Relaxed point defects in RbCuPdSe5 (P21/m)

Each is one defect in a periodic cell, named by the atoms that it adds and removes. Nearby atoms may have rearranged, and its site needn't be the most stable one. Unless it was free, the lattice is the bulk crystal's, which may come from another functional.

One interstitial H atom (Cu6HPd6Rb6Se30, charge +1), relaxed in r2SCAN:
49
Lattice="6.3226 7.3282 -0.0174 4.3635 0 8.9422 8.2816 -7.3282 -8.977" pbc="T T T"
Cu 11.9 -1.816 -8
Se 13.009 0.064 -7.102
Se 8.87 -1.788 -5.471
Rb 9.032 -5.572 -5.035
Rb 12.07 -1.928 -4.082
Rb 5.676 -1.634 -4.051
Se 11.998 1.883 -3.577
Se 12.109 -5.479 -3.491
H 6.793 -4.448 -3.389
Se 14.294 -3.582 -1.873
Se 14.328 -0.053 -1.872
Se 7.972 -0.02 -1.913
Se 7.969 3.766 -1.901
Se 8.075 -3.58 -1.796
Se 3.242 -1.807 -1.404
Se 15.887 -1.822 -1.404
Se 9.592 -1.749 -1.424
Se 11.533 -5.481 -1.214
Se 5.181 1.859 -1.236
Se 11.475 1.856 -1.205
Cu 9.109 -5.509 -0.963
Cu 9.001 1.874 -0.963
Pd 6.355 -3.615 -0.03
Pd 12.667 -3.639 -0.005
Pd 0.032 0.009 0.019
Pd 6.354 0.032 -0.034
Pd 12.664 0.01 -0.04
Pd 6.342 3.684 -0.028
Cu 3.631 -1.789 0.944
Cu 9.965 -1.816 0.92
Se 7.507 -1.806 1.183
Se 13.821 -1.805 1.197
Se 7.512 5.498 1.189
Se 3.139 1.843 1.352
Se 15.788 1.83 1.378
Se 9.443 1.86 1.359
Se 4.724 0.09 1.832
Se 11.034 0.085 1.82
Se 4.714 3.615 1.836
Se 11.04 3.64 1.805
Se 11.026 -3.709 1.859
Se 6.91 -1.831 3.447
Se 6.923 5.483 3.464
Rb 13.212 1.885 3.917
Rb 6.972 1.848 4.003
Rb 10.07 5.537 4.907
Se 10.141 1.886 5.433
Se 6.009 -0.053 7.075
Cu 7.096 1.833 7.952

One interstitial H atom (Cu6HPd6Rb6Se30, charge -1), loosely relaxed in r2SCAN:
49
Lattice="6.3226 7.3282 -0.0174 4.3635 0 8.9422 8.2816 -7.3282 -8.977" pbc="T T T"
Cu 11.916 -1.815 -7.945
Se 13.039 0.072 -7.079
Se 8.913 -1.694 -5.255
Rb 8.98 -5.488 -4.916
Rb 12.144 -1.815 -4.027
Rb 5.69 -1.846 -3.946
Se 12.102 1.842 -3.492
Se 7.994 3.677 -1.95
Se 8.062 -0.097 -1.93
Se 8.033 -3.638 -1.822
Se 14.072 -3.579 -1.659
Se 14.367 -0.013 -1.749
Se 3.205 -1.851 -1.491
Se 9.626 -1.867 -1.375
Se 5.13 1.781 -1.357
Se 15.839 -1.869 -1.34
Se 11.527 1.82 -1.212
Se 11.624 -5.256 -1.051
Cu 9.058 1.806 -0.987
Cu 9.23 -5.457 -0.894
Pd 6.357 -0.017 -0.137
Pd 6.308 3.615 -0.141
Pd 12.667 -7.243 -0.035
Pd 6.362 -3.665 -0.002
Pd 12.698 0.042 0.083
Pd 12.609 -3.525 0.333
Cu 9.902 5.436 0.823
Cu 10.011 -1.846 0.965
Se 7.46 5.456 1.069
Se 7.511 -1.81 1.169
Se 3.101 1.772 1.245
Se 13.861 -1.717 1.403
Se 9.423 1.832 1.352
Se 15.761 1.801 1.494
Se 4.696 0.004 1.645
Se 4.704 3.536 1.742
Se 11.006 3.608 1.807
Se 11.006 0.085 1.89
Se 10.927 -3.702 2.104
Se 6.879 -1.79 3.439
Se 6.922 5.406 3.369
H 4.266 0.645 3.824
Rb 7.009 1.822 3.918
Rb 13.304 1.877 4.007
Rb 9.992 5.268 4.926
Se 3.953 1.388 5.076
Se 10.137 1.723 5.32
Se 5.846 -0.079 6.906
Cu 6.956 1.762 7.873

One interstitial H atom (Cu6HPd6Rb6Se30, atomic moments summing to 0.7 μB), loosely relaxed in r2SCAN:
49
Lattice="6.3226 7.3282 -0.0174 4.3635 0 8.9422 8.2816 -7.3282 -8.977" pbc="T T T"
Cu 11.895 -1.835 -7.997
Se 12.983 0.032 -7.065
Se 8.875 -1.814 -5.424
Rb 8.881 -5.52 -4.97
Rb 5.703 -1.861 -4.008
Rb 12.063 -1.84 -4.042
Se 12.092 -5.475 -3.902
Se 12.09 1.826 -3.507
Se 8.009 -0.096 -1.905
Se 14.311 -0.046 -1.855
Se 7.975 3.693 -1.912
Se 8.003 -3.627 -1.849
Se 14.261 -3.599 -1.833
Se 9.591 -1.857 -1.39
Se 3.196 -1.835 -1.437
Se 15.864 -1.834 -1.399
Se 5.174 1.798 -1.276
Se 11.509 1.822 -1.23
Se 11.53 -5.491 -1.081
Cu 9.046 1.803 -0.981
Cu 9.114 -5.498 -0.908
Pd 6.358 -0.021 -0.062
Pd 6.334 3.625 -0.057
Pd 6.348 -3.674 -0.009
Pd 12.672 0.004 0.002
Pd 6.325 7.297 0.046
Pd 12.656 -3.654 0.079
Cu 9.934 5.445 0.877
Cu 9.975 -1.839 0.955
Se 7.509 -1.839 1.19
Se 13.826 -1.813 1.24
Se 7.495 5.44 1.178
Se 3.12 1.8 1.326
Se 9.442 1.815 1.356
Se 15.76 1.818 1.436
Se 4.703 0.022 1.756
Se 4.706 3.565 1.797
Se 11.023 3.587 1.821
Se 11.015 -3.725 1.918
Se 11.03 0.063 1.857
Se 6.897 -1.828 3.464
Se 6.911 5.44 3.457
Rb 7.054 1.847 3.969
Rb 13.302 1.829 3.994
H 4.347 0.864 4.072
Rb 10.048 5.391 4.92
Se 10.168 1.773 5.399
Se 5.946 -0.065 7.082
Cu 7.073 1.811 7.937
